Relaxed structures from a DFT study of an N dangling bond (backed by two Si) near the interface of Si3N4 on the polar faces of Al0.25Ga0.75N

They can include metastable forms and reference structures, such as a clean host or a free molecule. Learned potentials proposed many of the starting structures, and made any amorphous part.

A periodic cell (Al20Ga55H20N146Si50, net moment 1 μB), relaxed in HSE06:
291
Lattice="11.4786 0 0 -0.4415 11.4701 0 -0.3003 -0.2072 23.7841" pbc="T T T"
H 7.295 10.319 0.02
N 10.197 1.202 0.473
N 0.038 6.632 0.531
N 9.173 4.41 0.676
N 6.991 1.981 0.801
N 3.83 2.715 0.83
N 0.75 3.524 0.833
N 6.088 5.028 0.763
N 2.122 8.902 0.845
N 10.562 9.683 0.828
N 4.304 11.077 0.769
N 8.305 7.374 0.918
N 5.243 8.043 0.915
N 1.635 0.417 0.958
N 3.099 5.808 0.963
N 7.471 10.422 1.007
Ga 8.743 2.499 1.242
Ga 10.14 7.859 1.332
Al 9.251 10.972 1.319
Ga 6.537 0.275 1.421
Ga 3.363 0.894 1.434
Al 0.404 1.68 1.355
Ga 5.686 3.193 1.395
Ga 10.951 4.874 1.391
Ga 7.833 5.575 1.44
Ga 1.786 7.052 1.372
Al 0.838 10.191 1.424
Ga 2.577 4.096 1.456
Al 4.763 6.269 1.453
Ga 6.987 8.632 1.544
Ga 3.9 9.33 1.495
N 9.227 10.939 3.236
N 0.357 1.759 3.272
N 8.792 2.517 3.252
N 10.963 4.848 3.306
N 10.102 7.843 3.293
N 0.86 10.078 3.331
N 6.527 0.206 3.37
N 3.494 0.957 3.382
N 5.661 3.323 3.355
N 2.574 4.056 3.403
N 7.826 5.548 3.365
N 4.826 6.33 3.374
N 1.732 7.114 3.37
N 3.897 9.323 3.42
N 6.948 8.615 3.452
Ga 1.686 0.449 3.915
Ga 10.097 1.244 3.941
Ga 6.998 2.015 3.925
Ga 9.203 4.288 3.949
Al 3.041 5.831 3.917
Ga 10.546 9.649 3.931
Ga 3.903 2.757 3.987
Ga 0.802 3.523 3.964
Al 6.089 5.057 3.973
Ga -0.034 6.609 3.991
Ga 8.33 7.343 3.977
Al 5.216 8.08 4.013
Al 2.138 8.855 3.997
Ga 7.453 10.436 3.969
Ga 4.345 11.145 4.034
N 2.999 5.844 5.847
N 1.694 0.463 5.89
N 10.097 1.229 5.895
N 6.988 1.96 5.9
N 3.895 2.752 5.929
N 0.774 3.546 5.92
N 9.252 4.301 5.9
N 6.108 5.044 5.859
N -0.032 6.559 5.942
N 8.335 7.361 5.914
N 5.193 8.13 5.893
N 2.164 8.853 5.898
N 10.535 9.653 5.883
N 7.423 10.457 5.922
N 4.369 11.131 5.985
Al 6.548 0.215 6.531
Ga 8.762 2.5 6.512
Ga 5.669 3.26 6.532
Ga 2.569 4.053 6.52
Al 10.983 4.803 6.524
Ga 7.874 5.558 6.498
Ga 4.774 6.321 6.513
Al 1.722 7.095 6.489
Ga 10.113 7.875 6.532
Ga 6.976 8.646 6.503
Al 3.895 9.366 6.522
Ga 0.832 10.148 6.546
Ga 9.211 10.919 6.544
Ga 3.453 0.966 6.562
Ga 0.385 1.739 6.556
N 6.538 0.218 8.436
N 10.992 4.791 8.421
N 7.829 5.554 8.435
N 1.727 7.096 8.38
N 6.947 8.628 8.448
N 3.923 9.33 8.412
N 3.423 1.002 8.524
N 0.416 1.702 8.529
N 8.758 2.504 8.456
N 5.633 3.285 8.491
N 2.612 4.009 8.482
N 4.828 6.316 8.474
N 10.107 7.912 8.474
N 0.847 10.192 8.519
N 9.212 10.918 8.497
Ga 9.2 4.311 9.032
Ga -0.038 6.604 9.025
Ga 8.315 7.361 9.015
Al 5.224 8.09 9.027
Ga 10.086 1.239 9.112
Ga 6.981 2.001 9.092
Al 3.899 2.759 9.101
Ga 0.845 3.517 9.13
Al 6.108 5.034 9.051
Ga 3.023 5.816 9.089
Ga 2.155 8.858 9.107
Ga 7.427 10.41 9.084
Ga 4.311 11.135 9.062
Al 1.718 0.454 9.165
Ga 10.56 9.695 9.189
N 6.13 5.001 10.945
N -0.017 6.643 10.95
N 8.344 7.384 10.923
N 5.212 8.086 10.915
N 3.904 2.766 11.001
N 9.197 4.314 10.959
N 2.966 5.843 11.037
N 7.43 10.413 11.048
N 4.266 11.048 11.003
N 1.686 0.453 11.088
N 10.064 1.302 11.06
N 7.038 1.983 11.065
N 0.822 3.498 11.129
N 2.178 8.808 11.075
N 10.558 9.757 11.208
Ga 10.972 4.867 11.525
Ga 6.464 0.169 11.593
Al 0.355 1.709 11.646
Al 8.78 2.585 11.587
Ga 5.668 3.23 11.63
Ga 7.862 5.624 11.582
Ga 4.784 6.273 11.557
Ga 10.098 7.902 11.602
Ga 6.983 8.596 11.564
Al 3.927 9.265 11.599
Ga 3.476 0.967 11.703
Al 1.67 7.074 11.675
Ga 2.608 4.059 11.781
Ga 9.131 11.027 11.751
Ga 0.943 10.118 11.865
H 0.236 1.504 13.224
H 3.705 1.122 13.284
N 6.095 0.026 13.426
N 8.924 2.959 13.409
N 10.809 5.204 13.458
N 8.088 5.777 13.492
N 5.016 6.104 13.454
N 1.391 7.16 13.547
N 9.99 7.818 13.495
N 6.976 8.28 13.451
N 4.056 8.688 13.552
N 5.576 3.139 13.734
N 2.957 4.282 13.657
N 9.019 0.001 13.808
N 1.573 9.834 13.812
H 6.548 3.391 13.944
H -0.005 4.538 13.882
Si 9.174 4.59 13.932
H 4.263 9.621 13.943
Si 8.393 7.416 14.011
Si 5.487 7.615 14.042
Si -0.215 6.848 14.113
Si 4.556 4.654 14.216
H 0.471 2.639 14.296
Si 2.383 8.35 14.313
H 9.318 10.978 14.358
Si 5.613 1.355 14.46
Si 6.952 11.189 14.489
Si 8.844 1.713 14.569
N 0.572 3.38 14.999
Si 2.185 3.907 15.123
Si 0.897 10.603 15.11
N 7.266 1.385 15.154
N 1.528 0.804 15.383
N 10.672 10.653 15.526
N 9.193 4.269 15.603
N 3.375 2.744 15.706
N 8.457 7.863 15.712
N 4.661 0.477 15.771
N 10.1 1.833 15.77
N 5.682 7.658 15.752
N 6.582 10.181 15.789
N 4.696 4.84 15.948
N -0.406 6.771 15.858
Si 10.638 3.45 16.011
N 2.804 8.048 16.003
Si -0.093 0.804 16.141
Si 3.027 1.185 16.144
N 1.941 5.256 16.25
Si 7.028 8.591 16.291
Si 9.786 7.559 16.747
Si 4.368 7.934 16.746
N 1.275 10.014 16.744
Si 4.533 3.35 16.843
Si 5.266 10.87 16.779
H 6.414 2.063 16.932
Si 0.484 5.753 17.002
Si 3.433 5.399 17.055
Si -0.376 10.19 17.145
N 11.062 4.225 17.448
Si 2.503 9.162 17.445
N 4.235 9.581 17.375
N 5.685 2.365 17.583
H 6.803 6.055 17.685
N 2.589 1.361 17.788
N 10.287 8.907 17.782
N -0.146 0.307 17.858
N 6.838 0.125 18.034
N 9.403 6.432 17.957
N 4.046 6.708 17.951
N 7.072 8.773 18.005
N 3.491 4.011 18.059
H 2.024 0.628 18.187
N 0.6 6.749 18.435
H 8.75 2.142 18.502
Si 7.928 5.985 18.63
Si 7.361 10.363 18.731
Si 2.673 2.735 18.797
Si 10.045 3.901 18.887
Si 5.9 1.285 19.012
N 9.653 2.213 18.96
N 8.345 4.426 19.194
Si 10.564 6.521 19.23
N 2.107 8.847 19.181
Si 10.36 0.687 19.271
N 8.971 10.675 19.349
Si 10.102 9.298 19.481
Si 6.499 8.122 19.567
Si 4.268 6.281 19.671
N 4.977 -0.061 19.812
N 1.299 3.032 19.821
Si 1.6 7.266 19.782
N 10.928 4.977 19.92
N 3.812 2.297 19.98
N 5.417 4.908 20.029
N 2.558 5.862 20.123
N 7.496 6.856 20.09
N 4.891 7.927 20.12
N 6.393 2.488 20.228
N 9.895 7.781 20.177
N 6.636 9.752 20.17
Si 7.099 4.06 20.293
N 2.135 0.322 20.357
N -0.029 9.893 20.428
Si 1.715 10.065 20.419
Si 1.118 4.659 20.462
Si 4.891 3.37 20.614
Si 3.768 0.734 20.654
Si 4.781 9.741 20.65
Si 1.125 1.602 20.902
H -0.388 10.704 20.945
N 10.984 0.939 20.993
Si 8.684 7.371 21.314
H 0.144 8.22 21.343
N 0.692 7.362 21.395
N 3.137 9.891 21.516
Si 7.257 10.086 21.768
N 8.373 0.271 22.02
N 7.343 4.326 22.033
N 0.767 4.828 22.177
N 9.541 6.027 22.209
N 8.187 8.733 22.177
H 7.567 0.82 22.334
N 4.063 0.941 22.332
N 4.504 3.644 22.27
N 5.527 10.149 22.254
Si 9.808 1.253 22.374
N 1.663 2.297 22.392
N 10.103 3.032 22.382
H 5.458 6.14 22.394
Si -0.173 6.239 22.488
Si 8.954 4.404 22.686
Si 5.759 4.751 22.791
Si 4.048 10.828 22.802
Si 3.417 2.413 22.893
Si 0.363 3.349 22.892
H 1.89 8.684 23.61
H 10.216 9.459 23.59
H 7.952 7.334 23.693
H 4.974 7.887 23.68

A periodic cell (Al20Ga55H20N146Si50, charge -1), relaxed in HSE06:
291
Lattice="11.4786 0 0 -0.4415 11.4701 0 -0.3003 -0.2072 23.7841" pbc="T T T"
H 7.288 10.312 0.013
N 10.198 1.204 0.47
N 0.038 6.632 0.53
N 9.173 4.41 0.673
N 6.991 1.981 0.795
N 3.831 2.717 0.828
N 0.751 3.524 0.831
N 6.09 5.029 0.762
N 2.121 8.899 0.838
N 10.561 9.681 0.82
N 4.304 11.077 0.763
N 1.635 0.416 0.949
N 8.304 7.373 0.913
N 5.241 8.041 0.908
N 3.098 5.806 0.957
N 7.469 10.42 0.999
Ga 8.744 2.498 1.237
Al 0.405 1.679 1.35
Ga 10.139 7.857 1.327
Al 9.249 10.97 1.31
Ga 6.536 0.274 1.416
Ga 3.361 0.894 1.426
Ga 5.687 3.192 1.391
Ga 10.951 4.873 1.389
Ga 7.834 5.573 1.438
Ga 1.785 7.05 1.369
Al 0.837 10.189 1.417
Ga 2.578 4.095 1.454
Al 4.761 6.267 1.45
Ga 6.986 8.63 1.538
Ga 3.898 9.33 1.486
N 8.789 2.511 3.244
N 9.225 10.933 3.226
N 0.356 1.753 3.265
N 5.658 3.317 3.349
N 10.961 4.842 3.301
N 10.099 7.836 3.286
N 0.858 10.072 3.323
N 6.523 0.201 3.362
N 3.49 0.951 3.373
N 2.572 4.051 3.399
N 7.823 5.542 3.359
N 4.822 6.324 3.369
N 1.729 7.108 3.365
N 6.944 8.608 3.444
N 3.893 9.316 3.411
Ga 1.683 0.443 3.914
Ga 10.095 1.238 3.935
Ga 6.995 2.009 3.923
Ga 9.2 4.281 3.947
Al 3.037 5.824 3.919
Ga 10.543 9.642 3.926
Ga 3.9 2.75 3.985
Ga 0.799 3.516 3.962
Al 6.085 5.051 3.97
Ga -0.037 6.602 3.989
Ga 8.328 7.336 3.973
Al 5.211 8.074 4.009
Al 2.135 8.848 3.994
Ga 7.45 10.43 3.964
Ga 4.34 11.138 4.028
N 2.993 5.833 5.844
N 1.688 0.452 5.885
N 10.092 1.217 5.882
N 6.982 1.95 5.891
N 3.888 2.74 5.924
N 0.769 3.534 5.914
N 9.247 4.29 5.893
N 6.102 5.034 5.852
N -0.036 6.548 5.935
N 8.331 7.349 5.905
N 5.185 8.12 5.885
N 2.16 8.841 5.892
N 10.53 9.64 5.873
N 7.417 10.445 5.91
N 4.361 11.119 5.974
Al 6.54 0.203 6.523
Ga 8.758 2.486 6.512
Ga 5.662 3.25 6.531
Ga 2.562 4.04 6.523
Al 10.977 4.79 6.523
Ga 7.869 5.546 6.498
Ga 4.769 6.31 6.514
Al 1.716 7.083 6.491
Ga 10.108 7.862 6.534
Ga 6.971 8.632 6.499
Al 3.889 9.356 6.523
Ga 0.826 10.136 6.545
Ga 9.206 10.907 6.539
Ga 3.448 0.953 6.565
Ga 0.376 1.727 6.559
N 6.524 0.205 8.415
N 8.752 2.485 8.445
N 10.984 4.775 8.413
N 7.821 5.536 8.428
N 1.719 7.08 8.379
N 6.938 8.606 8.433
N 3.917 9.318 8.41
N 3.417 0.985 8.523
N 0.405 1.686 8.523
N 5.62 3.275 8.482
N 2.6 3.993 8.48
N 4.819 6.3 8.469
N 10.101 7.892 8.468
N 0.84 10.176 8.509
N 9.204 10.898 8.479
Ga 9.192 4.29 9.036
Ga -0.047 6.583 9.033
Ga 8.307 7.343 9.017
Al 5.217 8.075 9.027
Ga 10.074 1.211 9.129
Ga 6.972 1.984 9.082
Al 3.888 2.744 9.104
Ga 0.831 3.5 9.138
Al 6.102 5.02 9.056
Ga 3.015 5.8 9.093
Ga 2.147 8.844 9.109
Ga 7.415 10.395 9.073
Ga 4.31 11.121 9.076
Al 1.706 0.438 9.165
Ga 10.55 9.68 9.193
N 6.123 4.987 10.949
N 8.336 7.362 10.92
N 5.2 8.066 10.908
N 7.016 1.967 11.03
N 3.889 2.749 10.999
N 9.186 4.288 10.951
N 2.958 5.824 11.036
N -0.023 6.611 10.956
N 7.402 10.391 11.001
N 4.264 11.033 11.019
N 1.67 0.432 11.078
N 10.05 1.256 11.06
N 0.806 3.479 11.129
N 2.171 8.789 11.073
N 10.556 9.724 11.182
Ga 10.948 4.838 11.546
Ga 6.474 0.158 11.602
Al 8.762 2.535 11.595
Ga 5.659 3.209 11.62
Ga 7.862 5.602 11.6
Ga 4.778 6.259 11.56
Ga 10.094 7.884 11.597
Ga 6.978 8.592 11.559
Al 3.921 9.248 11.597
Ga 3.456 0.946 11.712
Al 0.329 1.682 11.652
Al 1.663 7.054 11.678
Ga 2.592 4.039 11.784
Ga 9.098 10.962 11.817
Ga 0.925 10.099 11.857
H 0.264 1.527 13.232
H 3.634 1.082 13.281
N 6.207 0.137 13.447
N 8.83 2.98 13.352
N 6.964 8.245 13.428
N 10.788 5.194 13.491
N 8.085 5.79 13.513
N 4.992 6.102 13.459
N 9.996 7.811 13.487
N 4.058 8.69 13.547
N 1.392 7.152 13.551
N 5.566 3.155 13.733
N 2.94 4.279 13.659
N 8.591 11.069 13.668
N 1.573 9.828 13.816
H 6.542 3.438 13.879
H -0.024 4.528 13.912
Si 9.142 4.578 13.947
H 4.266 9.616 13.948
Si 8.394 7.433 14.005
Si 5.492 7.61 14.034
Si -0.219 6.845 14.117
Si 4.54 4.653 14.217
H 0.442 2.655 14.325
Si 2.386 8.348 14.311
H 9.343 10.77 14.295
Si 5.683 1.394 14.491
Si 7.122 11.287 14.466
Si 8.713 2.375 14.96
N 0.554 3.403 15.021
Si 2.168 3.919 15.129
Si 0.914 10.607 15.118
N 7.309 1.463 15.242
N 1.532 0.81 15.388
N 9.09 4.031 15.563
N 10.704 10.629 15.558
N 3.367 2.766 15.716
N 5.707 7.694 15.742
N 8.472 7.897 15.705
N 4.683 0.513 15.767
N 6.626 10.253 15.764
N 10.117 1.828 15.86
N 4.696 4.855 15.95
N -0.396 6.795 15.865
N 2.827 8.056 16.004
Si -0.105 0.786 16.14
Si 3.032 1.2 16.139
Si 10.632 3.464 16.058
N 1.942 5.276 16.253
Si 7.049 8.658 16.257
Si 9.793 7.583 16.743
Si 4.396 7.952 16.737
Si 5.301 10.899 16.748
Si 4.526 3.369 16.849
N 1.319 10.035 16.759
H 6.401 2.075 16.943
Si 0.487 5.776 17.006
Si 3.435 5.421 17.052
Si -0.33 10.191 17.168
Si 2.543 9.178 17.447
N 4.269 9.602 17.363
N 11.072 4.265 17.468
N 5.678 2.387 17.597
H 6.811 6.065 17.679
N 2.602 1.375 17.79
N 10.318 8.913 17.798
N -0.111 0.303 17.882
N 4.062 6.726 17.948
N 6.853 0.152 18.04
N 9.41 6.457 17.957
N 7.086 8.803 17.988
N 3.49 4.036 18.068
H 2.009 0.653 18.17
N 0.611 6.766 18.447
H 8.769 2.156 18.523
Si 7.937 5.999 18.621
Si 7.374 10.385 18.724
Si 2.673 2.751 18.795
Si 10.061 3.921 18.896
Si 5.91 1.297 19.011
N 9.673 2.23 18.98
N 8.354 4.441 19.197
Si 10.57 6.542 19.229
N 2.13 8.861 19.187
Si 10.38 0.696 19.269
N 8.982 10.689 19.357
Si 6.51 8.144 19.544
Si 10.114 9.312 19.486
Si 4.278 6.299 19.665
N 4.984 -0.045 19.814
N 1.297 3.046 19.823
Si 1.611 7.283 19.786
N 10.931 5.002 19.935
N 3.805 2.319 19.991
N 5.425 4.924 20.032
N 2.57 5.88 20.13
N 7.502 6.875 20.079
N 4.905 7.945 20.112
N 6.395 2.503 20.23
N 9.903 7.796 20.187
N 6.644 9.769 20.162
Si 7.103 4.075 20.289
N 2.144 0.333 20.362
N -0.015 9.899 20.441
Si 1.727 10.077 20.419
Si 1.123 4.676 20.462
Si 4.894 3.386 20.613
Si 4.792 9.755 20.644
Si 3.775 0.752 20.651
Si 1.133 1.613 20.902
N 10.996 0.944 21.002
H -0.372 10.712 20.956
Si 8.684 7.383 21.309
N 0.702 7.375 21.406
H 0.155 8.234 21.353
N 3.147 9.898 21.517
Si 7.264 10.098 21.76
N 8.379 0.282 22.019
N 7.347 4.337 22.032
N 0.773 4.838 22.18
N 9.541 6.037 22.211
N 8.189 8.743 22.178
H 7.575 0.827 22.343
N 4.071 0.951 22.331
N 4.509 3.655 22.271
N 5.537 10.161 22.25
Si 9.816 1.26 22.368
N 1.67 2.308 22.392
N 10.109 3.041 22.381
H 5.465 6.15 22.398
Si -0.171 6.247 22.485
Si 8.957 4.413 22.683
Si 5.764 4.758 22.79
Si 4.055 10.835 22.796
Si 3.422 2.421 22.89
Si 0.369 3.357 22.89
H 1.887 8.679 23.602
H 10.213 9.455 23.582
H 7.951 7.33 23.688
H 4.972 7.882 23.673

A periodic cell (Al20Ga55H20N146Si50, charge +1), relaxed in HSE06:
291
Lattice="11.4786 0 0 -0.4415 11.4701 0 -0.3003 -0.2072 23.7841" pbc="T T T"
H 7.297 10.324 0.027
N 10.187 1.199 0.466
N 0.028 6.626 0.504
N 9.154 4.409 0.666
N 6.979 1.979 0.797
N 3.81 2.713 0.83
N 0.736 3.529 0.804
N 6.076 5.027 0.766
N 10.558 9.683 0.832
N 4.295 11.077 0.779
N 3.089 5.808 0.949
N 8.3 7.374 0.917
N 5.238 8.043 0.924
N 2.116 8.903 0.852
N 1.628 0.419 0.954
N 7.467 10.422 1.015
Ga 8.729 2.5 1.248
Al 0.398 1.683 1.349
Ga 10.134 7.86 1.333
Al 9.248 10.971 1.329
Ga 6.532 0.275 1.433
Ga 3.353 0.894 1.447
Ga 5.674 3.189 1.399
Ga 10.938 4.871 1.383
Ga 7.822 5.576 1.443
Ga 1.778 7.052 1.368
Al 0.833 10.194 1.432
Ga 2.565 4.099 1.455
Al 4.751 6.27 1.459
Ga 3.895 9.329 1.508
Ga 6.983 8.632 1.554
N 9.228 10.943 3.245
N 0.355 1.765 3.269
N 8.789 2.52 3.255
N 10.961 4.85 3.299
N 10.103 7.844 3.295
N 0.86 10.083 3.339
N 6.528 0.21 3.38
N 3.492 0.96 3.392
N 5.659 3.324 3.359
N 2.571 4.059 3.404
N 7.824 5.55 3.367
N 4.822 6.33 3.379
N 1.73 7.116 3.369
N 3.898 9.325 3.431
N 6.95 8.617 3.461
Ga 1.684 0.456 3.923
Ga 10.098 1.25 3.947
Ga 6.997 2.019 3.937
Al 3.039 5.833 3.926
Ga 10.546 9.65 3.939
Ga 3.902 2.762 3.995
Ga 0.8 3.527 3.969
Ga 9.202 4.291 3.954
Al 6.088 5.058 3.981
Ga -0.034 6.609 3.995
Ga 8.332 7.343 3.984
Al 5.217 8.081 4.022
Al 2.139 8.857 4.002
Ga 7.454 10.439 3.981
Ga 4.346 11.149 4.044
N 1.698 0.472 5.9
N 10.103 1.238 5.904
N 6.998 1.967 5.913
N 3.905 2.76 5.941
N 0.779 3.551 5.929
N 9.26 4.305 5.907
N 6.118 5.046 5.869
N 3.007 5.848 5.856
N -0.026 6.562 5.95
N 8.343 7.362 5.922
N 5.202 8.132 5.904
N 2.171 8.857 5.905
N 10.54 9.656 5.894
N 7.43 10.461 5.936
N 4.378 11.138 5.996
Al 6.558 0.224 6.543
Ga 8.77 2.509 6.529
Ga 5.68 3.265 6.549
Ga 2.575 4.057 6.528
Al 10.987 4.806 6.536
Ga 7.885 5.56 6.51
Ga 4.785 6.322 6.522
Al 1.729 7.099 6.495
Ga 10.119 7.877 6.543
Ga 6.987 8.647 6.512
Al 3.905 9.37 6.526
Ga 0.84 10.154 6.547
Ga 3.461 0.973 6.567
Ga 0.39 1.746 6.569
Ga 9.219 10.929 6.552
N 11 4.795 8.441
N 1.74 7.101 8.388
N 3.941 9.337 8.418
N 6.556 0.233 8.455
N 3.439 1.011 8.532
N 8.774 2.518 8.478
N 5.654 3.291 8.516
N 2.624 4.013 8.495
N 7.849 5.553 8.451
N 4.849 6.317 8.488
N 10.116 7.916 8.491
N 6.966 8.629 8.461
N 0.864 10.201 8.522
N 9.227 10.935 8.511
N 0.427 1.71 8.551
Ga -0.024 6.608 9.033
Ga 8.325 7.354 9.036
Al 5.24 8.096 9.029
Ga 10.096 1.257 9.138
Ga 7.009 2.012 9.125
Al 3.917 2.766 9.107
Ga 0.856 3.526 9.143
Ga 9.213 4.318 9.072
Al 6.135 5.04 9.076
Ga 3.041 5.822 9.088
Ga 2.171 8.867 9.103
Ga 7.442 10.415 9.084
Ga 4.327 11.143 9.062
Al 1.736 0.463 9.168
Ga 10.577 9.707 9.18
N 5.232 8.093 10.919
N 3.929 2.774 11.012
N 9.223 4.327 11.014
N 6.173 5.011 10.981
N 2.992 5.851 11.038
N 0.001 6.65 10.963
N 8.354 7.364 10.954
N 7.45 10.416 11.05
N 4.288 11.059 11.007
N 1.718 0.462 11.099
N 10.079 1.327 11.102
N 7.082 2 11.12
N 2.201 8.818 11.073
N 0.837 3.509 11.157
N 10.581 9.773 11.199
Ga 6.49 0.174 11.595
Al 0.382 1.711 11.648
Ga 5.692 3.241 11.644
Ga 10.992 4.884 11.562
Ga 4.811 6.282 11.554
Ga 10.11 7.92 11.577
Ga 7 8.6 11.561
Al 3.95 9.275 11.596
Ga 3.509 0.976 11.7
Al 8.82 2.622 11.682
Ga 7.899 5.615 11.681
Al 1.698 7.085 11.662
Ga 9.149 11.032 11.736
Ga 2.63 4.071 11.77
Ga 0.966 10.124 11.855
H 0.277 1.451 13.222
H 3.797 1.155 13.302
N 6.085 0.003 13.422
N 6.995 8.284 13.449
N 10.875 5.257 13.522
N 5.053 6.107 13.452
N 1.427 7.174 13.534
N 9.999 7.869 13.465
N 9.004 3.035 13.558
N 2.984 4.299 13.648
N 8.161 5.779 13.638
N 4.089 8.689 13.556
N 5.588 3.147 13.749
N 9.004 -0.006 13.805
N 1.618 9.827 13.81
H 0.111 4.621 13.884
H 4.298 9.625 13.937
H 6.56 3.384 13.972
Si 8.422 7.463 14.027
Si 5.514 7.617 14.042
Si 9.296 4.66 14.143
Si -0.189 6.941 14.081
H 0.628 2.494 14.208
Si 4.579 4.667 14.207
Si 2.427 8.348 14.303
H 9.304 10.963 14.341
Si 5.573 1.337 14.435
Si 6.934 11.175 14.486
Si 8.824 1.683 14.576
N 0.669 3.257 14.908
N 7.247 1.377 15.14
Si 2.237 3.882 15.099
Si 0.928 10.543 15.122
N 1.533 0.748 15.39
N 10.707 10.548 15.549
N 3.386 2.711 15.694
N 8.466 7.95 15.706
N 4.653 0.45 15.771
N 10.119 1.693 15.75
Si 10.753 3.227 15.825
N -0.384 6.964 15.822
N 5.701 7.64 15.756
N 6.562 10.183 15.793
N 9.507 4.363 15.883
N 4.65 4.841 15.944
N 2.813 8.003 16.001
Si -0.075 0.688 16.144
Si 3.031 1.15 16.141
N 1.873 5.197 16.262
Si 7.018 8.608 16.3
Si 9.766 7.643 16.747
Si 4.377 7.904 16.738
Si 4.525 3.342 16.837
N 1.319 9.987 16.766
Si 5.254 10.86 16.785
H 6.389 2.039 16.919
Si 0.465 5.918 16.882
N 10.607 4.449 17.051
Si 3.391 5.386 17.061
Si -0.322 10.141 17.184
N 4.247 9.548 17.381
Si 2.531 9.126 17.471
N 5.676 2.359 17.577
H 6.736 6.104 17.657
N 2.597 1.336 17.78
N 10.295 8.909 17.834
N -0.128 0.268 17.867
N 9.343 6.481 17.917
N 4.014 6.694 17.95
N 6.825 0.124 18.037
N 3.469 3.989 18.042
N 7.062 8.772 18.013
H 2.051 0.596 18.194
H 8.826 2.042 18.206
N 0.567 6.754 18.393
Si 7.866 6.036 18.593
Si 7.342 10.362 18.742
N 9.633 2.201 18.809
Si 2.669 2.707 18.785
Si 9.851 3.905 18.802
Si 5.888 1.284 19.016
N 8.235 4.445 19.124
Si 10.347 0.687 19.25
Si 10.519 6.523 19.171
N 2.081 8.828 19.195
N 8.949 10.682 19.353
Si 10.075 9.3 19.52
Si 6.463 8.126 19.572
N 10.901 4.907 19.717
Si 4.231 6.274 19.67
N 4.956 -0.062 19.81
N 1.26 3.001 19.752
Si 1.565 7.249 19.772
N 3.772 2.29 19.997
N 5.365 4.904 20.026
N 2.507 5.832 20.077
N 7.458 6.851 20.081
N 4.855 7.922 20.118
N 6.357 2.497 20.225
N 9.868 7.758 20.166
N 6.608 9.75 20.174
N 2.11 0.304 20.346
Si 7.029 4.085 20.28
Si 1.069 4.62 20.389
Si 1.691 10.051 20.437
N -0.058 9.88 20.475
Si 4.851 3.361 20.628
Si 3.741 0.72 20.66
Si 4.755 9.743 20.658
Si 1.099 1.593 20.872
N 10.945 0.96 20.953
H -0.405 10.707 20.971
Si 8.657 7.352 21.305
H 0.124 8.204 21.325
N 0.66 7.336 21.36
N 3.115 9.89 21.521
Si 7.232 10.076 21.774
N 8.347 0.259 22.023
N 7.31 4.34 22.015
N 0.693 4.802 22.09
N 9.524 5.999 22.165
N 8.169 8.72 22.162
N 4.035 0.934 22.334
N 4.475 3.642 22.277
N 5.504 10.141 22.257
H 7.546 0.801 22.366
Si 9.776 1.246 22.375
N 1.635 2.297 22.357
N 10.063 3.02 22.364
H 5.417 6.137 22.394
Si -0.199 6.224 22.469
Si 8.921 4.391 22.677
Si 5.729 4.752 22.799
Si 4.031 10.827 22.817
Si 3.389 2.406 22.895
Si 0.33 3.338 22.864
H 1.889 8.694 23.617
H 10.222 9.465 23.594
H 7.94 7.337 23.693
H 4.968 7.89 23.689
